Relaxed structures from a DFT study of Sn on Y's site in YAl3N4 (Cm)

They can include metastable forms and reference structures, such as a clean host or a free molecule. Learned potentials proposed many of the starting structures, and made any amorphous part.

A periodic cell (Al27N36SnY8, charge +1), relaxed in r2SCAN:
72
Lattice="0 -9.8123 0 9.1326 0 5.0285 -8.6343 -4.9061 5.0669" pbc="T T T"
N 0.145 -8.293 1.272
N 0.154 -4.907 1.318
N 0.146 -1.518 1.272
Al 1.874 -8.208 2.068
Al 1.856 -4.905 2.075
Al 1.874 -1.605 2.069
Al -1.348 -8.204 2.432
Al -1.335 -4.905 2.424
Al -1.347 -1.605 2.43
N -1.211 -9.811 3.433
N 4.737 -8.186 3.447
N -1.197 -6.559 3.391
N 4.714 -4.906 3.42
N -1.194 -3.249 3.389
N 4.739 -1.627 3.446
N 1.289 -8.178 3.917
N 1.288 -4.906 3.941
N 1.293 -1.633 3.919
N -4.636 -9.81 3.966
N -4.643 -6.525 3.982
N -4.642 -3.283 3.985
Al 0.407 -6.543 4.44
Al 0.409 -3.266 4.438
Al -5.521 -11.446 4.482
Al 0.405 -9.813 4.456
Al -5.521 -8.175 4.481
Al 6.333 -8.153 4.476
Al -5.521 -4.905 4.533
Al 6.326 -4.907 4.453
Al 6.335 -1.658 4.477
Y 3.209 -8.171 5.043
Y -2.686 -6.541 5.039
Y 3.211 -4.907 5.037
Y -2.682 -3.275 5.039
Y 3.213 -1.637 5.044
Y -2.706 -9.812 5.051
N -2.565 -11.461 6.39
N 3.349 -9.811 6.376
N -2.563 -8.166 6.392
N 3.329 -6.522 6.416
N -2.54 -4.908 6.421
N 3.332 -3.29 6.415
N -5.83 -11.462 6.523
N 0.104 -9.813 6.499
N -5.829 -8.161 6.522
N 6.021 -8.172 6.491
N 0.109 -6.54 6.504
N -5.776 -4.906 6.541
N 6.016 -4.903 6.495
N 0.112 -3.271 6.505
N 6.021 -1.635 6.49
Al -0.86 -11.445 7.133
Al 5.051 -9.81 7.125
Al -0.858 -8.181 7.136
Al 5.049 -6.529 7.135
Al -0.827 -4.905 7.118
Al 5.049 -3.279 7.138
Al -4.039 -11.457 7.508
Al 1.87 -9.81 7.49
Al -4.039 -8.168 7.508
Al 1.846 -6.558 7.508
Al -4.032 -4.906 7.52
Al 1.847 -3.252 7.506
N 1.994 -11.441 8.482
N 1.994 -8.181 8.483
N 1.905 -4.904 8.596
N -1.413 -11.444 9.009
N -1.414 -8.18 9.011
N -1.322 -4.905 9.05
Y 0.512 -11.459 10.084
Y 0.512 -8.16 10.084
Sn 0.469 -4.907 10.069

A periodic cell (Al27N36SnY8, charge -1), relaxed in r2SCAN:
72
Lattice="0 -9.8123 0 9.1326 0 5.0285 -8.6343 -4.9061 5.0669" pbc="T T T"
N 0.118 -8.508 1.168
N 0.141 -4.974 1.278
N 0.217 -1.675 1.511
Al 1.815 -8.304 2.023
Al 1.829 -4.926 2.054
Al 1.914 -1.649 2.134
Al -1.314 -8.287 2.383
Al -1.321 -4.946 2.408
Al -1.32 -1.658 2.479
N -1.182 -6.622 3.342
N 4.686 -4.911 3.438
N -1.199 -3.327 3.44
N 4.753 -1.629 3.43
N -1.222 -9.853 3.479
N 4.658 -8.145 3.462
N 1.261 -8.215 3.89
N 1.289 -4.928 3.932
N -4.593 -13.049 3.984
N -4.623 -9.805 3.975
N -4.615 -6.525 4.003
N 1.338 -1.65 4.033
Al 0.398 -6.566 4.417
Al 6.385 -1.609 4.446
Al -5.517 -11.436 4.48
Al 0.404 -9.842 4.483
Al -5.51 -8.17 4.5
Al 6.281 -8.115 4.479
Al -5.491 -4.873 4.535
Al 6.316 -4.904 4.463
Al 0.42 -3.283 4.464
Y -2.646 -6.53 5.022
Y -2.676 -13.058 5.061
Y -8.613 -11.584 5.062
Y 3.282 -11.421 5.053
Y -2.713 -9.808 5.078
Y 3.15 -8.137 5.07
Y 3.198 -4.893 5.067
N -2.582 -11.437 6.436
N 3.366 -9.782 6.389
N -2.563 -8.152 6.392
N 3.301 -6.508 6.45
N -2.564 -4.894 6.381
N 3.378 -3.247 6.395
N -5.867 -11.493 6.499
N 0.104 -9.796 6.523
N -5.79 -8.201 6.538
N 6.008 -8.165 6.51
N 0.082 -6.523 6.468
N 6.012 -4.908 6.508
N 0.108 -3.253 6.517
N 6.047 -1.626 6.504
N -5.742 -4.935 6.557
Al 5.067 -9.797 7.133
Al 5.031 -6.533 7.15
Al -0.867 -4.877 7.144
Al 5.079 -3.265 7.141
Al -0.868 -11.428 7.165
Al -0.862 -8.155 7.151
Al 1.889 -13.024 7.497
Al -4.097 -11.45 7.515
Al 1.885 -9.79 7.509
Al -4.028 -8.172 7.523
Al -4.011 -4.89 7.535
Al 1.801 -6.491 7.612
N 2.005 -11.41 8.478
N 2.033 -8.188 8.495
N 2.066 -4.766 8.53
N -1.519 -14.593 8.981
N -1.42 -11.423 9.032
N -1.458 -8.199 9.007
Sn 0.439 -5.246 9.896
Y 0.504 -8.102 10.083

A periodic cell (Al27N36SnY8, atomic moments summing to 0.6 μB), relaxed in r2SCAN:
72
Lattice="0 -9.8123 0 9.1326 0 5.0285 -8.6343 -4.9061 5.0669" pbc="T T T"
N 0.128 -8.415 1.213
N 0.149 -4.936 1.299
N 0.176 -1.592 1.416
Al 1.838 -8.261 2.045
Al 1.842 -4.918 2.068
Al 1.892 -1.631 2.107
Al -1.33 -8.253 2.409
Al -1.326 -4.927 2.417
Al -1.342 -1.636 2.468
N -1.181 -6.595 3.364
N 4.702 -4.915 3.43
N -1.196 -3.292 3.423
N 4.738 -1.631 3.437
N -1.224 -9.835 3.466
N 4.704 -8.175 3.457
N 1.276 -8.204 3.906
N 1.29 -4.919 3.941
N -4.631 -9.812 3.972
N -4.624 -6.528 3.997
N -4.614 -3.262 3.985
N 1.313 -1.647 3.979
Al 0.408 -6.559 4.429
Al -5.52 -11.446 4.482
Al 0.4 -9.831 4.473
Al -5.512 -8.176 4.494
Al 6.311 -8.139 4.486
Al -5.499 -4.89 4.538
Al 6.324 -4.908 4.461
Al 0.415 -3.28 4.459
Al 6.346 -1.639 4.463
Y -2.659 -6.537 5.029
Y -8.614 -11.525 5.066
Y -2.713 -9.813 5.072
Y 3.184 -8.151 5.056
Y 3.209 -4.902 5.053
Y -2.679 -3.267 5.058
Y 3.247 -1.633 5.052
N -2.573 -11.454 6.419
N 3.356 -9.799 6.383
N -2.566 -8.158 6.394
N 3.32 -6.517 6.436
N -2.553 -4.908 6.407
N 3.356 -3.272 6.41
N -5.853 -11.484 6.513
N 0.103 -9.806 6.514
N -5.812 -8.183 6.535
N 6.014 -8.173 6.504
N 0.098 -6.534 6.489
N 6.016 -4.909 6.503
N 0.108 -3.266 6.517
N 6.034 -1.633 6.499
N -5.763 -4.926 6.551
Al 5.058 -9.805 7.131
Al -0.862 -8.169 7.144
Al 5.045 -6.534 7.147
Al -0.848 -4.897 7.133
Al 5.067 -3.276 7.141
Al -0.864 -11.438 7.154
Al 1.868 -13.044 7.504
Al -4.069 -11.461 7.516
Al 1.877 -9.804 7.503
Al -4.037 -8.175 7.518
Al -4.028 -4.903 7.524
Al 1.828 -6.528 7.564
N 2 -11.428 8.482
N 2.021 -8.192 8.489
N 2.003 -4.827 8.556
N -1.423 -14.659 9.023
N -1.415 -11.437 9.025
N -1.44 -8.189 9.01
Sn 0.459 -5.093 9.984
Y 0.506 -8.136 10.077

A periodic cell (Al54N72SnY17, charge +1), relaxed in r2SCAN:
144
Lattice="-6.4205 -3.2708 -10.0826 -5.9223 -11.4476 0.0128 -11.8446 6.5415 0.0256" pbc="T T T"
Y -12.333 -11.467 -10.066
Y -12.335 -8.181 -10.064
Y -18.253 -6.535 -10.054
Y -18.251 -3.264 -10.053
Y -18.251 0.016 -10.056
Y -18.257 -9.805 -10.047
N -12.189 -13.202 -8.783
N -18.112 1.754 -8.773
N -12.184 -9.83 -8.726
N -18.099 -8.168 -8.703
N -12.189 -6.545 -8.72
N -18.115 -4.9 -8.703
N -12.194 -3.273 -8.726
N -18.106 -1.615 -8.712
N -12.191 -0.004 -8.722
N -15.44 -9.812 -8.599
N -21.326 -8.175 -8.56
N -9.522 -8.18 -8.613
N -15.44 -6.536 -8.6
N -21.379 -4.92 -8.583
N -9.515 -4.903 -8.623
N -15.444 -3.266 -8.602
N -9.516 -1.639 -8.625
N -15.456 0.016 -8.601
Al -10.482 -9.815 -7.981
Al -16.394 -8.172 -7.966
Al -22.303 -6.571 -7.966
Al -10.486 -6.547 -7.982
Al -16.405 -4.902 -7.97
Al -10.494 -3.272 -7.984
Al -16.4 -1.63 -7.969
Al -10.486 0.004 -7.983
Al -16.382 1.666 -7.981
Al -13.672 -9.819 -7.622
Al -19.566 -8.175 -7.58
Al -13.675 -6.545 -7.613
Al -19.595 -4.904 -7.594
Al -7.761 -4.877 -7.642
Al -13.677 -3.273 -7.614
Al -7.763 -1.664 -7.642
Al -19.596 -1.627 -7.611
Al -13.672 0 -7.609
N -13.53 -11.477 -6.666
N -7.608 -6.512 -6.681
N -13.55 -8.187 -6.625
N -19.47 -6.535 -6.597
N -13.55 -4.91 -6.627
N -19.475 -3.258 -6.613
N -7.634 -3.27 -6.641
N -13.557 -1.636 -6.626
N -13.539 1.632 -6.621
N -5.125 -1.64 -6.156
N -11.045 -9.814 -6.113
N -16.963 -8.173 -6.092
N -11.04 -6.541 -6.11
N -16.972 -4.901 -6.098
N -11.053 -3.272 -6.117
N -16.962 -1.63 -6.099
N -11.042 -0.003 -6.112
N -16.971 1.644 -6.133
Al -11.928 -11.452 -5.62
Al -11.932 -8.177 -5.599
Al -17.853 -6.538 -5.584
Al -11.94 -4.909 -5.598
Al -17.855 -3.263 -5.594
Al -6.016 -3.269 -5.62
Al -11.94 -1.636 -5.6
Al -17.851 0.008 -5.604
Al -11.928 1.634 -5.591
Y -9.131 -13.073 -5.019
Y -9.123 -9.821 -5.015
Y -15.036 -8.152 -4.999
Y -9.099 -6.541 -5.042
Y -15.042 -4.904 -5.013
Y -9.132 -3.269 -5.023
Y -15.036 -1.655 -4.997
Y -9.105 0.006 -5.046
Y -15.046 1.631 -5.019
N -8.978 -8.172 -3.684
N -8.986 -4.911 -3.684
N -8.985 -1.623 -3.687
N -14.905 -0.003 -3.669
N -8.981 1.638 -3.687
N -14.896 3.271 -3.672
N -8.956 -11.45 -3.647
N -12.24 -8.171 -3.55
N -14.928 -6.517 -3.625
N -6.312 -6.534 -3.582
N -12.243 -4.906 -3.553
N -14.931 -3.294 -3.623
N -6.304 -3.265 -3.576
N -12.247 -1.644 -3.556
N -6.304 0 -3.58
N -12.231 1.632 -3.553
N -18.146 -6.539 -3.527
N -18.15 -3.271 -3.533
Al -7.274 -8.167 -2.943
Al -13.205 -6.531 -2.912
Al -19.089 -4.906 -2.927
Al -7.279 -4.901 -2.945
Al -13.207 -3.28 -2.912
Al -7.28 -1.633 -2.947
Al -13.198 -0.003 -2.927
Al -7.277 1.64 -2.943
Al -13.194 3.262 -2.928
Al -10.461 -8.174 -2.572
Al -10.469 -4.911 -2.573
Al -4.533 -3.267 -2.585
Al -10.469 -1.635 -2.576
Al -16.389 0.009 -2.564
Al -4.544 0.001 -2.587
Al -10.463 1.626 -2.574
Al -16.41 -6.561 -2.535
Al -16.414 -3.25 -2.536
N -10.314 -9.82 -1.581
N -10.343 -6.544 -1.582
N -4.417 -4.9 -1.599
N -10.342 -3.272 -1.592
N -16.272 -1.621 -1.564
N -4.393 -1.624 -1.591
N -10.34 -0.004 -1.587
N -10.345 3.259 -1.578
N -16.348 -4.905 -1.451
N -7.831 -8.169 -1.071
N -7.838 -4.904 -1.076
N -7.837 -1.634 -1.079
N -13.761 -0.004 -1.057
N -7.838 1.64 -1.075
N -13.754 3.266 -1.056
N -13.777 -6.526 -1.041
N -13.779 -3.281 -1.04
N -1.821 0.001 -1.041
Al -8.729 -6.534 -0.558
Al -8.728 -3.269 -0.563
Al -2.799 -1.659 -0.551
Al -8.725 0 -0.562
Al -8.727 3.271 -0.555
Al -8.72 -9.786 -0.541
Al -14.645 -4.903 -0.48
Al -14.651 -1.632 -0.539
Al -14.648 1.63 -0.544
Y -5.913 -1.641 0.011
Sn -0.025 0.002 -0.019
Y -5.911 1.633 0.009

A periodic cell (Al27N36SnY8, charge +1), relaxed in HSE06:
72
Lattice="0 -9.8123 0 9.1326 0 5.0285 -8.6343 -4.9061 5.0669" pbc="T T T"
N 0.14 -8.29 1.27
N 0.153 -4.907 1.316
N 0.14 -1.521 1.27
Al 1.872 -8.205 2.068
Al 1.857 -4.905 2.076
Al 1.873 -1.604 2.069
Al -1.349 -8.205 2.437
Al -1.334 -4.908 2.426
Al -1.349 -1.609 2.435
N -1.218 -9.814 3.437
N 4.735 -8.189 3.449
N -1.199 -6.56 3.399
N 4.711 -4.908 3.422
N -1.197 -3.253 3.398
N 4.736 -1.627 3.448
N 1.295 -8.178 3.92
N 1.293 -4.904 3.943
N 1.296 -1.63 3.921
N -4.634 -9.809 3.964
N -4.638 -6.524 3.984
N -4.636 -3.282 3.983
Al 0.41 -6.542 4.439
Al 0.411 -3.265 4.438
Al -5.52 -11.447 4.48
Al 0.401 -9.811 4.454
Al -5.52 -8.173 4.481
Al 6.331 -8.148 4.479
Al -5.518 -4.903 4.536
Al 6.325 -4.903 4.45
Al 6.332 -1.659 4.478
Y 3.214 -8.164 5.042
Y -2.685 -6.536 5.042
Y 3.216 -4.906 5.038
Y -2.683 -3.278 5.041
Y 3.217 -1.645 5.043
Y -8.62 -11.463 5.058
Y -2.708 -9.813 5.053
Y -8.619 -8.161 5.06
N -2.568 -11.46 6.384
N 3.346 -9.811 6.367
N -2.567 -8.167 6.384
N 3.331 -6.522 6.41
N -2.54 -4.906 6.415
N 3.331 -3.289 6.411
N -5.832 -11.461 6.521
N 0.101 -9.811 6.498
N -5.833 -8.16 6.522
N 6.02 -8.173 6.492
N 0.112 -6.54 6.507
N -5.781 -4.904 6.543
N 6.018 -4.904 6.494
N 0.112 -3.269 6.508
N 6.02 -1.635 6.49
Al -0.862 -11.444 7.131
Al 5.049 -9.81 7.121
Al -0.861 -8.178 7.131
Al 5.051 -6.527 7.135
Al -0.827 -4.905 7.116
Al 5.051 -3.282 7.135
Al -4.038 -11.458 7.508
Al 1.872 -9.814 7.488
Al -4.038 -8.17 7.507
Al 1.851 -6.564 7.507
Al -4.03 -4.908 7.515
Al 1.85 -3.252 7.507
N 1.993 -11.442 8.485
N 1.993 -8.186 8.485
N 1.907 -4.907 8.599
N -1.41 -11.441 9.009
N -1.409 -8.177 9.009
N -1.324 -4.903 9.049
Sn 0.468 -4.905 10.072

A periodic cell (Al27N36SnY8, net moment 1 μB), relaxed in HSE06:
72
Lattice="0 -9.8123 0 9.1326 0 5.0285 -8.6343 -4.9061 5.0669" pbc="T T T"
N 0.124 -8.402 1.201
N 0.146 -4.921 1.286
N 0.174 -1.579 1.398
Al 1.837 -8.253 2.038
Al 1.84 -4.909 2.06
Al 1.889 -1.622 2.1
Al -1.33 -8.245 2.404
Al -1.325 -4.918 2.409
Al -1.338 -1.627 2.46
N -1.188 -6.586 3.361
N 4.696 -4.909 3.429
N -1.199 -3.285 3.42
N 4.736 -1.625 3.435
N -1.226 -9.827 3.461
N 4.699 -8.168 3.452
N 1.279 -8.195 3.9
N 1.292 -4.911 3.934
N -4.612 -13.067 3.981
N -4.627 -9.804 3.967
N -4.623 -6.52 3.992
N 1.316 -1.639 3.975
Al 0.405 -6.55 4.419
Al -5.52 -11.437 4.475
Al 0.399 -9.822 4.466
Al -5.514 -8.168 4.487
Al 6.309 -8.132 4.478
Al -5.503 -4.883 4.531
Al 6.321 -4.903 4.453
Al 0.414 -3.272 4.453
Al 6.347 -1.634 4.454
Y 3.247 -11.437 5.048
Y 3.184 -8.148 5.049
Y -2.661 -6.533 5.025
Y 3.206 -4.897 5.049
Y -2.68 -13.07 5.052
Y -8.614 -11.511 5.062
Y -2.713 -9.805 5.066
N -2.575 -11.445 6.406
N 3.354 -9.793 6.371
N -2.569 -8.152 6.383
N 3.314 -6.514 6.423
N -2.554 -4.9 6.395
N 3.353 -3.267 6.4
N -5.856 -11.474 6.505
N 0.101 -9.799 6.508
N -5.814 -8.174 6.53
N 6.012 -8.166 6.498
N 0.096 -6.528 6.48
N -5.764 -4.917 6.546
N 6.012 -4.903 6.498
N 0.107 -3.26 6.512
N 6.032 -1.627 6.492
Al -0.865 -11.432 7.147
Al 5.057 -9.799 7.123
Al -0.863 -8.161 7.137
Al 5.041 -6.527 7.14
Al -0.849 -4.892 7.127
Al 5.065 -3.27 7.134
Al 1.869 -13.042 7.501
Al -4.066 -11.454 7.508
Al 1.879 -9.8 7.496
Al -4.035 -8.169 7.512
Al -4.027 -4.898 7.518
Al 1.826 -6.527 7.557
N 1.996 -11.423 8.479
N 2.017 -8.188 8.488
N 1.989 -4.826 8.562
N -1.415 -14.651 9.022
N -1.412 -11.43 9.02
N -1.438 -8.186 9.004
Sn 0.456 -5.081 9.983
Y 0.504 -8.118 10.068

A periodic cell (Al27N36SnY8, charge -1), relaxed in HSE06:
72
Lattice="0 -9.8123 0 9.1326 0 5.0285 -8.6343 -4.9061 5.0669" pbc="T T T"
N 0.114 -8.492 1.169
N 0.14 -4.97 1.276
N 0.211 -1.669 1.496
Al 1.816 -8.302 2.025
Al 1.829 -4.927 2.055
Al 1.905 -1.649 2.13
Al -1.318 -8.288 2.389
Al -1.32 -4.947 2.407
Al -1.317 -1.656 2.477
N -1.187 -6.62 3.348
N 4.682 -4.917 3.441
N -1.198 -3.327 3.441
N 4.749 -1.631 3.428
N -1.224 -9.854 3.482
N 4.655 -8.149 3.464
N 1.265 -8.215 3.894
N 1.293 -4.926 3.934
N -4.588 -13.048 3.982
N -4.618 -9.804 3.974
N -4.61 -6.522 4.006
N 1.339 -1.649 4.032
Al 0.397 -6.564 4.413
Al 6.381 -1.612 4.441
Al -5.516 -11.435 4.477
Al 0.402 -9.841 4.484
Al -5.507 -8.17 4.501
Al 6.278 -8.116 4.478
Al -5.489 -4.87 4.537
Al 6.315 -4.906 4.461
Al 0.419 -3.282 4.466
Y -2.644 -6.531 5.025
Y -2.673 -13.059 5.061
Y -8.611 -11.575 5.062
Y 3.283 -11.425 5.051
Y -2.71 -9.806 5.079
Y 3.155 -8.137 5.068
Y 3.201 -4.895 5.068
N -2.581 -11.437 6.431
N 3.363 -9.784 6.384
N -2.564 -8.152 6.389
N 3.301 -6.51 6.446
N -2.566 -4.893 6.381
N 3.377 -3.248 6.393
N -5.868 -11.491 6.495
N 0.102 -9.793 6.525
N -5.794 -8.2 6.54
N 6.005 -8.166 6.51
N 0.081 -6.523 6.462
N 6.011 -4.909 6.506
N 0.105 -3.255 6.52
N 6.048 -1.625 6.502
N -5.749 -4.934 6.56
Al 5.067 -9.798 7.13
Al -0.868 -4.881 7.143
Al 5.082 -3.264 7.138
Al -0.867 -11.427 7.163
Al -0.861 -8.151 7.152
Al 5.032 -6.532 7.153
Al 1.892 -13.028 7.501
Al -4.093 -11.455 7.513
Al 1.887 -9.794 7.513
Al -4.028 -8.178 7.523
Al -4.015 -4.893 7.533
Al 1.801 -6.499 7.615
N 2.003 -11.414 8.482
N 2.034 -8.196 8.503
N 2.062 -4.768 8.539
N -1.507 -14.593 8.988
N -1.417 -11.424 9.032
N -1.455 -8.202 9.008
Sn 0.44 -5.222 9.9
Y 0.502 -8.107 10.08

A periodic cell (Al27N36SnY8, charge +1), relaxed in DD-RSH-CAM:
72
Lattice="0 -9.8123 0 9.1326 0 5.0285 -8.6343 -4.9061 5.0669" pbc="T T T"
N 0.139 -8.287 1.269
N 0.15 -4.907 1.315
N 0.139 -1.523 1.269
Al 1.869 -8.205 2.067
Al 1.852 -4.905 2.075
Al 1.87 -1.604 2.068
Al -1.346 -8.205 2.437
Al -1.331 -4.908 2.427
Al -1.346 -1.609 2.436
N -1.215 -9.814 3.437
N 4.739 -8.189 3.45
N -1.197 -6.56 3.401
N 4.713 -4.907 3.425
N -1.195 -3.253 3.399
N 4.74 -1.627 3.449
N 1.295 -8.178 3.919
N 1.293 -4.903 3.942
N 1.296 -1.63 3.92
N -4.634 -9.809 3.963
N -4.639 -6.524 3.984
N -4.637 -3.282 3.983
Al 0.401 -9.811 4.45
Al 0.409 -6.542 4.435
Al 6.325 -4.903 4.448
Al 0.41 -3.265 4.434
Al -5.521 -11.446 4.477
Al -5.521 -8.174 4.478
Al 6.332 -8.148 4.477
Al -5.519 -4.903 4.534
Al 6.333 -1.659 4.477
Y 3.215 -8.165 5.041
Y -2.686 -6.536 5.042
Y 3.215 -4.906 5.038
Y -2.684 -3.278 5.042
Y 3.217 -1.644 5.041
Y -2.707 -9.813 5.051
Y -8.619 -8.162 5.058
N -2.569 -11.46 6.382
N 3.345 -9.811 6.365
N -2.568 -8.167 6.382
N 3.329 -6.523 6.408
N -2.54 -4.906 6.414
N 3.329 -3.288 6.408
N -5.834 -11.461 6.524
N 0.1 -9.811 6.501
N -5.834 -8.16 6.525
N 6.019 -8.172 6.496
N 0.111 -6.54 6.511
N -5.782 -4.904 6.546
N 6.016 -4.904 6.498
N 0.111 -3.269 6.512
N 6.018 -1.635 6.494
Al -0.866 -11.444 7.131
Al 5.045 -9.81 7.12
Al -0.865 -8.178 7.131
Al 5.046 -6.527 7.135
Al -0.829 -4.905 7.116
Al 5.046 -3.282 7.135
Al -4.033 -11.458 7.509
Al 1.876 -9.814 7.488
Al -4.032 -8.17 7.509
Al 1.854 -6.565 7.508
Al -4.026 -4.908 7.517
Al 1.853 -3.251 7.507
N 1.996 -11.442 8.485
N 1.995 -8.187 8.486
N 1.91 -4.907 8.6
N -1.41 -11.441 9.009
N -1.409 -8.177 9.009
N -1.322 -4.903 9.05
Y 0.513 -11.462 10.085
Sn 0.47 -4.905 10.074

A periodic cell (Al27N36SnY8, charge -1), relaxed in DD-RSH-CAM:
72
Lattice="0 -9.8123 0 9.1326 0 5.0285 -8.6343 -4.9061 5.0669" pbc="T T T"
N 0.114 -8.477 1.174
N 0.139 -4.962 1.277
N 0.206 -1.66 1.484
Al 1.817 -8.297 2.027
Al 1.826 -4.926 2.055
Al 1.897 -1.648 2.126
Al -1.317 -8.283 2.392
Al -1.317 -4.944 2.41
Al -1.312 -1.654 2.477
N -1.187 -6.616 3.352
N 4.684 -4.918 3.441
N -1.194 -3.323 3.442
N 4.752 -1.632 3.43
N -1.219 -9.851 3.48
N 4.66 -8.15 3.463
N 1.268 -8.214 3.894
N 1.293 -4.926 3.934
N -4.589 -13.049 3.982
N -4.616 -9.805 3.973
N -4.612 -6.524 4.005
N 1.336 -1.649 4.027
Al 0.396 -6.564 4.41
Al 6.381 -1.616 4.439
Al -5.514 -11.436 4.474
Al 0.402 -9.839 4.481
Al -5.507 -8.172 4.498
Al 6.281 -8.121 4.475
Al -5.49 -4.871 4.534
Al 6.314 -4.907 4.457
Al 0.419 -3.283 4.463
Y 3.279 -11.428 5.049
Y -2.646 -6.532 5.028
Y -2.673 -13.062 5.06
Y -8.611 -11.565 5.062
Y -2.708 -9.808 5.076
Y 3.158 -8.139 5.066
Y 3.201 -4.897 5.067
N -2.581 -11.439 6.426
N 3.362 -9.788 6.381
N -2.567 -8.155 6.387
N 3.3 -6.513 6.444
N -2.566 -4.894 6.384
N 3.375 -3.251 6.392
N -5.867 -11.487 6.497
N 0.101 -9.796 6.528
N -5.797 -8.197 6.543
N 6.003 -8.167 6.512
N 0.078 -6.526 6.463
N 6.009 -4.91 6.51
N 0.105 -3.257 6.525
N 6.046 -1.627 6.506
N -5.752 -4.932 6.563
Al 5.063 -9.798 7.128
Al -0.869 -4.883 7.144
Al 5.077 -3.266 7.138
Al -0.871 -11.429 7.163
Al -0.866 -8.153 7.15
Al 5.027 -6.532 7.153
Al 1.897 -13.031 7.506
Al -4.086 -11.455 7.513
Al 1.892 -9.798 7.513
Al -4.025 -8.179 7.523
Al -4.013 -4.895 7.533
Al 1.803 -6.504 7.615
N 2.007 -11.417 8.484
N 2.037 -8.201 8.504
N 2.059 -4.773 8.544
N -1.497 -14.597 8.994
N -1.418 -11.426 9.032
N -1.456 -8.205 9.006
Sn 0.444 -5.205 9.911
Y 0.501 -8.102 10.072

A periodic cell (Al27N36SnY8, net moment 1 μB), relaxed in DD-RSH-CAM:
72
Lattice="0 -9.8123 0 9.1326 0 5.0285 -8.6343 -4.9061 5.0669" pbc="T T T"
N 0.124 -8.393 1.203
N 0.144 -4.917 1.286
N 0.17 -1.576 1.39
Al 1.836 -8.251 2.038
Al 1.836 -4.908 2.06
Al 1.883 -1.621 2.097
Al -1.328 -8.241 2.406
Al -1.322 -4.917 2.411
Al -1.334 -1.626 2.46
N -1.188 -6.583 3.365
N 4.698 -4.909 3.431
N -1.197 -3.282 3.421
N 4.74 -1.625 3.436
N -1.221 -9.825 3.458
N 4.703 -8.168 3.452
N 1.281 -8.194 3.9
N 1.293 -4.911 3.934
N -4.613 -13.068 3.981
N -4.626 -9.804 3.966
N -4.624 -6.521 3.992
N 1.315 -1.638 3.972
Al 0.404 -6.55 4.415
Al 0.413 -3.272 4.449
Al -5.519 -11.437 4.472
Al 0.4 -9.821 4.462
Al -5.514 -8.17 4.484
Al 6.309 -8.134 4.475
Al -5.505 -4.884 4.528
Al 6.321 -4.904 4.45
Al 6.348 -1.636 4.453
Y 3.245 -11.439 5.045
Y 3.186 -8.15 5.049
Y -2.662 -6.535 5.028
Y 3.205 -4.899 5.05
Y -2.68 -13.071 5.051
Y -8.614 -11.505 5.06
Y -2.711 -9.806 5.062
N -2.575 -11.445 6.403
N 3.353 -9.795 6.369
N -2.57 -8.156 6.381
N 3.312 -6.516 6.423
N -2.555 -4.9 6.396
N 3.351 -3.267 6.397
N -5.856 -11.472 6.507
N 0.099 -9.801 6.51
N -5.816 -8.172 6.533
N 6.01 -8.167 6.501
N 0.094 -6.53 6.483
N -5.767 -4.915 6.549
N 6.01 -4.904 6.502
N 0.106 -3.262 6.517
N 6.031 -1.628 6.497
Al -0.869 -11.433 7.146
Al 5.053 -9.799 7.122
Al -0.868 -8.162 7.136
Al 5.036 -6.527 7.141
Al -0.851 -4.894 7.128
Al 5.06 -3.271 7.135
Al 1.874 -13.043 7.503
Al -4.059 -11.453 7.509
Al 1.884 -9.802 7.496
Al -4.031 -8.17 7.513
Al -4.025 -4.899 7.518
Al 1.828 -6.531 7.559
N 1.999 -11.425 8.48
N 2.02 -8.192 8.489
N 1.989 -4.827 8.565
N -1.41 -14.652 9.026
N -1.413 -11.431 9.02
N -1.438 -8.188 9.003
Sn 0.458 -5.072 9.988
Y 0.504 -8.115 10.063
